Relaxed structures: Rh(111) on MgAl2O4(001) (spinel structure)

The metal film is strained to fit the substrate, and the learned potential PET-MAD placed it. DFT then relaxed the substrate's upper half and the film's two nearest planes, with the rest of the film rigid.

The interface (32 Al, 16 Mg, 64 O and 84 Rh atoms), relaxed in r2SCAN+rVV10:
196
Lattice="5.7061 5.7061 0 -11.4121 11.4121 0 0 0 26.2507" pbc="T T F"
O 0 2.95 5.5
O 0.004 5.427 5.536
O -5.706 8.656 5.5
O -0.007 8.838 5.535
O -5.702 11.133 5.536
O -0.004 11.315 5.502
O -5.713 14.544 5.535
O -5.71 17.021 5.502
Mg -1.418 1.421 5.718
Mg 1.419 1.432 5.716
O -2.769 3.023 5.719
O 2.767 3.025 5.738
O -2.94 5.535 5.719
O 2.936 5.534 5.738
Mg -7.124 7.127 5.718
Mg -4.287 7.138 5.716
O -8.475 8.73 5.719
O -2.939 8.731 5.738
O -8.646 11.241 5.719
O -2.77 11.241 5.738
Al -1.378 4.291 5.783
Al 1.39 4.299 5.802
Al -7.084 9.997 5.783
Al -4.316 10.005 5.802
Al -1.391 9.967 5.802
Al 1.378 9.973 5.784
Al -7.097 15.674 5.802
Al -4.329 15.679 5.784
Mg -0.001 7.133 6.464
Mg -5.707 12.839 6.464
O -4.114 4.265 7.608
O -1.593 4.294 7.608
O 1.6 4.295 7.634
O 4.105 4.264 7.634
O -9.82 9.971 7.608
O -7.299 10 7.608
O -4.106 10.001 7.634
O -1.601 9.97 7.634
Al -2.826 5.7 7.714
O -4.065 7.128 7.731
O 4.064 7.136 7.731
Al 2.826 8.565 7.715
Al -8.533 11.407 7.714
O -9.771 12.834 7.731
O -1.642 12.842 7.731
Al -2.88 14.271 7.715
Al 2.828 5.705 7.757
O -1.541 7.128 7.762
O 1.539 7.137 7.762
Al -2.83 8.56 7.757
Al -2.878 11.411 7.757
O -7.247 12.835 7.762
O -4.167 12.843 7.762
Al -8.536 14.266 7.757
Mg 0 4.28 8.686
Mg -5.706 9.986 8.686
Mg 0 9.986 8.686
Mg -5.706 15.692 8.686
Al -1.424 1.443 9.607
O -2.849 5.832 9.58
O 2.845 5.908 9.627
Al -4.283 7.116 9.608
Al -1.413 7.117 9.632
Al -7.117 7.152 9.616
Al 1.411 7.151 9.631
O -2.846 8.358 9.628
O 2.849 8.434 9.579
O -8.551 11.525 9.613
O -2.858 11.632 9.648
Al -10.002 12.82 9.616
O -8.555 14.047 9.647
O -2.863 14.152 9.614
Al -7.129 12.811 9.656
Al -4.285 12.868 9.654
O 0.026 0.155 9.786
O -0.018 2.69 9.755
O -5.69 5.869 9.757
O -0.022 5.865 9.762
O -5.732 8.401 9.784
O 0.02 8.402 9.762
O -5.712 11.579 9.811
O -5.699 14.102 9.814
Mg -2.852 4.279 10.776
Mg -8.56 9.986 10.875
O -1.303 1.379 11.546
O -4.404 7.181 11.547
O 1.256 1.528 11.598
Al -0.086 2.878 11.622
Al -5.618 5.681 11.622
Al -0.072 5.714 11.616
Mg 2.829 5.739 11.645
O -6.96 7.029 11.609
O 1.272 7.069 11.559
O -1.272 7.202 11.562
Mg -2.832 8.532 11.649
Al 0.071 8.555 11.617
Al 0.012 0.025 11.673
Mg 2.809 2.851 11.67
Al -5.717 8.541 11.672
Al -5.7 11.393 11.664
Mg -2.811 11.415 11.667
O -4.428 12.773 11.668
O -6.988 12.906 11.661
Al -5.718 14.28 11.666
O -1.229 4.308 11.794
O -6.845 9.988 11.837
O 1.232 9.957 11.796
O 1.25 4.321 11.864
O -4.305 9.994 11.854
O -1.246 9.95 11.863
O -7.109 15.689 11.857
O -4.572 15.685 11.855
Rh 3.681 4.231 14.092
Rh 0.947 4.728 14.082
Rh -0.9 9.627 14.096
Rh -3.624 10.114 14.117
Rh -4.316 12.626 14.132
Rh -5.049 15.11 14.144
Rh 1.635 2.256 14.242
Rh -1.842 5.256 14.184
Rh 0.005 7.164 14.242
Rh 1.911 9.094 14.192
Rh -6.276 10.667 14.186
Rh -1.584 12.102 14.205
Rh -7.049 13.144 14.15
Rh -0.233 0.407 14.303
Rh -1.054 2.821 14.262
Rh -4.608 5.819 14.251
Rh 2.757 6.659 14.293
Rh -2.726 7.672 14.297
Rh -5.442 8.227 14.314
Rh -8.143 8.801 14.276
Rh -8.914 11.268 14.276
Rh 2.095 3.77 16.331
Rh 0.407 8.674 16.345
Rh -2.311 9.205 16.349
Rh -3.125 11.637 16.326
Rh -5.83 12.178 16.327
Rh -6.607 14.64 16.322
Rh 0.145 1.888 16.428
Rh -0.628 4.32 16.363
Rh -3.368 4.859 16.39
Rh 3.931 5.671 16.405
Rh 1.224 6.205 16.362
Rh -1.477 6.748 16.395
Rh -4.195 7.292 16.438
Rh -6.936 7.841 16.429
Rh 3.115 8.133 16.407
Rh -5.024 9.745 16.402
Rh -7.749 10.293 16.423
Rh -10.448 10.849 16.422
Rh -0.409 11.103 16.375
Rh -8.527 12.75 16.391
Rh -3.942 14.084 16.368
Rh -1.349 1.454 18.525
Rh 0.553 3.356 18.525
Rh -2.164 3.899 18.525
Rh 2.455 5.258 18.525
Rh -0.262 5.801 18.525
Rh -2.979 6.345 18.525
Rh -5.696 6.888 18.525
Rh 1.64 7.703 18.525
Rh -1.077 8.247 18.525
Rh -3.794 8.79 18.525
Rh -6.512 9.334 18.525
Rh -9.229 9.877 18.525
Rh 0.825 10.149 18.525
Rh -1.892 10.692 18.525
Rh -4.61 11.236 18.525
Rh -7.327 11.779 18.525
Rh -10.044 12.322 18.525
Rh -2.707 13.138 18.525
Rh -5.425 13.681 18.525
Rh -8.142 14.225 18.525
Rh -6.24 16.127 18.525
Rh -0.171 0.457 20.712
Rh 1.731 2.36 20.712
Rh -0.987 2.903 20.712
Rh 3.633 4.262 20.712
Rh 0.915 4.805 20.712
Rh -1.802 5.348 20.712
Rh -4.519 5.892 20.712
Rh 2.817 6.707 20.712
Rh 0.1 7.25 20.712
Rh -2.617 7.794 20.712
Rh -5.334 8.337 20.712
Rh -8.051 8.881 20.712
Rh 2.002 9.152 20.712
Rh -0.715 9.696 20.712
Rh -3.432 10.239 20.712
Rh -6.149 10.783 20.712
Rh -8.867 11.326 20.712
Rh -1.53 12.141 20.712
Rh -4.247 12.685 20.712
Rh -6.964 13.228 20.712
Rh -5.062 15.13 20.712

The substrate's slab alone (32 Al, 16 Mg and 64 O atoms), relaxed in r2SCAN+rVV10:
112
Lattice="5.7061 5.7061 0 -11.4121 11.4121 0 0 0 26.2507" pbc="T T F"
O 0 2.95 5.5
O 0.004 5.427 5.535
O -5.706 8.656 5.5
O -0.007 8.838 5.535
O -5.702 11.133 5.535
O -0.004 11.315 5.502
O -5.713 14.544 5.535
O -5.71 17.021 5.502
Mg -1.418 1.421 5.718
Mg 1.419 1.432 5.716
O -2.769 3.023 5.719
O 2.767 3.025 5.738
O -2.94 5.535 5.719
O 2.936 5.534 5.738
Mg -7.124 7.127 5.718
Mg -4.287 7.138 5.716
O -8.475 8.73 5.719
O -2.939 8.731 5.738
O -8.646 11.241 5.719
O -2.77 11.241 5.738
Al -1.378 4.291 5.783
Al 1.39 4.299 5.802
Al -7.084 9.997 5.783
Al -4.316 10.005 5.802
Al -1.391 9.967 5.802
Al 1.378 9.973 5.784
Al -7.097 15.674 5.802
Al -4.329 15.679 5.784
Mg -0.001 7.133 6.464
Mg -5.707 12.839 6.464
O -4.114 4.265 7.608
O -1.593 4.294 7.608
O 1.6 4.295 7.634
O 4.105 4.264 7.634
O -9.82 9.971 7.608
O -7.299 10 7.608
O -4.106 10.001 7.634
O -1.601 9.97 7.634
Al -2.826 5.7 7.714
O -4.065 7.128 7.731
O 4.064 7.136 7.731
Al 2.826 8.565 7.715
Al -8.533 11.407 7.714
O -9.771 12.834 7.731
O -1.642 12.842 7.731
Al -2.88 14.271 7.715
Al 2.828 5.705 7.757
O -1.541 7.128 7.762
O 1.539 7.137 7.762
Al -2.83 8.56 7.757
Al -2.878 11.411 7.757
O -7.247 12.835 7.762
O -4.167 12.843 7.762
Al -8.536 14.266 7.757
Mg 0 4.28 8.686
Mg -5.706 9.986 8.686
Mg 0 9.986 8.686
Mg -5.706 15.692 8.686
Al -1.424 1.452 9.616
O -2.848 5.819 9.613
O 2.85 5.922 9.643
Al -4.28 7.108 9.617
Al -7.13 7.158 9.616
O -2.849 8.345 9.644
O 2.849 8.446 9.612
O -8.554 11.526 9.613
O -2.857 11.628 9.643
Al -9.986 12.814 9.617
O -8.555 14.051 9.644
O -2.857 14.152 9.612
O 0.015 0.173 9.741
O -0.015 2.679 9.74
O -5.691 5.879 9.741
Al -1.42 7.106 9.66
Al 1.422 7.16 9.658
O -5.721 8.385 9.74
Al -7.126 12.812 9.66
Al -4.284 12.866 9.658
O -0.014 5.872 9.767
O 0.015 8.394 9.767
O -5.72 11.578 9.767
O -5.691 14.1 9.767
Mg -2.852 4.28 10.908
Mg -8.559 9.986 10.908
O -1.254 1.345 11.636
O 1.255 1.511 11.635
Al -0.019 2.888 11.571
Al -0.008 5.656 11.59
O -6.96 7.051 11.636
O -4.451 7.217 11.635
Al -5.725 8.594 11.571
Al 0.015 8.608 11.591
Al -5.714 11.362 11.59
Al 0.02 11.376 11.572
Al -5.692 14.314 11.591
Al -5.686 17.082 11.572
Mg 2.849 2.861 11.658
Mg 2.861 5.698 11.657
O 1.258 7.046 11.654
O -1.254 7.22 11.655
Mg -2.857 8.567 11.658
Mg -2.846 11.404 11.657
O -4.449 12.752 11.654
O -6.96 12.926 11.655
O -1.147 4.276 11.838
O -6.853 9.982 11.838
O 1.148 9.991 11.84
O -4.558 15.697 11.84
O 1.33 4.278 11.869
O -4.377 9.984 11.869
O -1.328 9.99 11.871
O -7.034 15.696 11.871

The strained film alone (84 Rh atoms), relaxed in r2SCAN+rVV10:
84
Lattice="5.7061 5.7061 0 -11.4121 11.4121 0 0 0 26.2507" pbc="T T F"
Rh -0.15 0.504 14.136
Rh 1.752 2.406 14.136
Rh -0.965 2.95 14.136
Rh 3.654 4.308 14.136
Rh 0.937 4.852 14.136
Rh -1.78 5.395 14.136
Rh -4.497 5.939 14.136
Rh 2.839 6.754 14.136
Rh 0.122 7.297 14.136
Rh -2.595 7.841 14.136
Rh -5.312 8.384 14.136
Rh -8.03 8.928 14.136
Rh 2.024 9.199 14.136
Rh -0.693 9.743 14.136
Rh -3.41 10.286 14.136
Rh -6.128 10.829 14.136
Rh -8.845 11.373 14.136
Rh -1.508 12.188 14.136
Rh -4.225 12.732 14.136
Rh -6.943 13.275 14.136
Rh -5.041 15.177 14.136
Rh 0.247 1.994 16.295
Rh -2.47 2.538 16.295
Rh 2.149 3.896 16.295
Rh -0.568 4.439 16.295
Rh -3.285 4.983 16.295
Rh 4.051 5.798 16.295
Rh 1.334 6.341 16.295
Rh -1.383 6.885 16.295
Rh -4.101 7.428 16.295
Rh -6.818 7.972 16.295
Rh 0.519 8.787 16.295
Rh -2.199 9.33 16.295
Rh -4.916 9.874 16.295
Rh -7.633 10.417 16.295
Rh -10.35 10.961 16.295
Rh -0.296 11.232 16.295
Rh -3.014 11.776 16.295
Rh -5.731 12.319 16.295
Rh -8.448 12.863 16.295
Rh -3.829 14.221 16.295
Rh -6.546 14.765 16.295
Rh -1.257 1.58 18.448
Rh 0.645 3.482 18.448
Rh -2.072 4.025 18.448
Rh 2.547 5.384 18.448
Rh -0.17 5.927 18.448
Rh -2.887 6.471 18.448
Rh -5.604 7.014 18.448
Rh 1.732 7.829 18.448
Rh -0.985 8.373 18.448
Rh -3.702 8.916 18.448
Rh -6.419 9.46 18.448
Rh -9.137 10.003 18.448
Rh 0.917 10.275 18.448
Rh -1.8 10.818 18.448
Rh -4.517 11.362 18.448
Rh -7.234 11.905 18.448
Rh -9.952 12.449 18.448
Rh -2.615 13.264 18.448
Rh -5.332 13.807 18.448
Rh -8.05 14.351 18.448
Rh -6.148 16.253 18.448
Rh -0.079 0.584 20.635
Rh 1.823 2.486 20.635
Rh -0.894 3.029 20.635
Rh 3.725 4.388 20.635
Rh 1.008 4.931 20.635
Rh -1.71 5.475 20.635
Rh -4.427 6.018 20.635
Rh 2.91 6.833 20.635
Rh 0.192 7.377 20.635
Rh -2.525 7.92 20.635
Rh -5.242 8.463 20.635
Rh -7.959 9.007 20.635
Rh 2.095 9.279 20.635
Rh -0.623 9.822 20.635
Rh -3.34 10.366 20.635
Rh -6.057 10.909 20.635
Rh -8.774 11.452 20.635
Rh -1.438 12.268 20.635
Rh -4.155 12.811 20.635
Rh -6.872 13.354 20.635
Rh -4.97 15.256 20.635
